Relaxed structures: Pm-3m HoTl(110) on I41/amd TiO2(101)

2 cells of HoTl(110) on 2 of TiO2(101), with [001] along [010]; the film is strained by +1.5% and −2.9% in the plane and +0.2% along its normal. The learned potential PET-MAD placed the film on the substrate, for up to three pairs of terminations. DFT then relaxed up to 6 Å on each side of the interface, with the rest of the substrate held and the rest of the film rigid, and the same atoms of each slab alone.

The interface (10 Ho, 48 O, 24 Ti and 10 Tl atoms), relaxed in r2SCAN+rVV10:
92
Lattice="3.7853 0 0 0 10.2416 0 0 0 46.08" pbc="T T F"
O 3.781 0.949 6.637
O 1.888 6.07 6.637
O 1.89 3.062 7.269
O 3.783 8.183 7.269
Ti 3.782 2.561 7.491
Ti 1.889 7.681 7.491
O 3.782 4.516 8.041
O 1.89 9.636 8.041
Ti 1.884 4.893 8.059
Ti 3.777 10.013 8.059
O 3.784 1.625 9
O 1.891 6.746 9
O 1.891 4.502 10.098
O 3.784 9.622 10.098
Ti 0.004 1.137 10.895
Ti 1.897 6.258 10.895
O 1.893 1.54 11.021
O 0 6.661 11.021
O 0 3.019 11.576
O 1.893 8.139 11.576
Ti 1.893 3.386 11.722
Ti 0 8.506 11.722
O 0 0.108 12.456
O 1.893 5.229 12.456
O 1.893 3.053 13.627
O 0 8.174 13.627
Ti 1.893 4.897 14.36
Ti 0 10.018 14.36
O 1.893 0.143 14.506
O 0 5.264 14.506
O 0 1.62 15.094
O 1.893 6.74 15.094
Ti 1.893 1.986 15.24
Ti 0 7.107 15.24
O 1.893 3.83 15.973
O 0 8.951 15.973
O 1.893 1.654 17.144
O 0 6.775 17.144
Ti 1.893 3.498 17.878
Ti 0 8.618 17.878
O 0 3.865 18.024
O 1.893 8.985 18.024
O 0 0.221 18.611
O 1.893 5.341 18.611
Ti 1.893 0.588 18.757
Ti 0 5.708 18.757
O 1.893 2.431 19.49
O 0 7.552 19.49
O 1.893 0.255 20.662
O 0 5.376 20.662
Ti 1.893 2.099 21.395
Ti 0 7.219 21.395
O 0 2.454 21.544
O 1.893 7.55 21.575
O 1.893 3.944 22.113
O 0 9.053 22.103
Ti 0 4.287 22.213
Ti 1.893 9.413 22.207
O 1.893 1.033 23.042
O 0 6.114 23.083
O 0 3.844 24.147
O 1.893 9.003 24.113
Ti 1.893 0.694 24.897
Ti 0 5.718 24.914
O 0.001 0.792 25.18
O 1.893 5.913 25.464
Ti 0.001 2.69 25.588
Ti 1.893 8.015 25.607
O 0 7.531 25.651
O 1.893 2.473 25.893
O 0.001 4.499 26.6
O 1.893 9.6 26.563
Ho 1.893 4.694 27.596
Ho 1.897 9.87 28.611
Tl 0.004 2.16 28.933
Tl 0.004 7.249 28.862
Tl 0.004 4.784 31.024
Tl 0.005 9.901 31.427
Ho 1.897 2.303 31.483
Ho 1.897 7.254 31.492
Tl 0.006 2.204 34.034
Ho 1.899 4.765 34.034
Tl 0.006 7.325 34.034
Ho 1.899 9.886 34.034
Ho 1.896 2.207 36.695
Tl 0.003 4.771 36.726
Ho 1.896 7.328 36.695
Tl 0.003 9.892 36.726
Ho 1.891 4.77 39.438
Ho 1.891 9.891 39.438
Tl 3.784 2.208 39.475
Tl 3.784 7.329 39.475

The strained slab of Pm-3m HoTl(110) alone (10 Ho and 10 Tl atoms), relaxed in r2SCAN+rVV10:
20
Lattice="3.7853 0 0 0 10.2416 0 0 0 24" pbc="T T F"
Tl 0.005 2.371 6.531
Tl 0.005 7.494 6.533
Ho 1.896 4.931 6.631
Ho 1.896 10.054 6.629
Ho 1.904 2.377 9.337
Tl 0.01 4.936 9.345
Ho 1.904 7.497 9.338
Tl 0.01 10.057 9.343
Tl 0.018 2.377 11.996
Ho 1.91 4.938 11.996
Tl 0.018 7.498 11.996
Ho 1.91 10.058 11.996
Ho 1.907 2.38 14.658
Tl 0.014 4.944 14.688
Ho 1.907 7.501 14.658
Tl 0.014 10.065 14.688
Tl 0.01 2.381 17.438
Ho 1.902 4.943 17.401
Tl 0.01 7.501 17.438
Ho 1.902 10.064 17.401
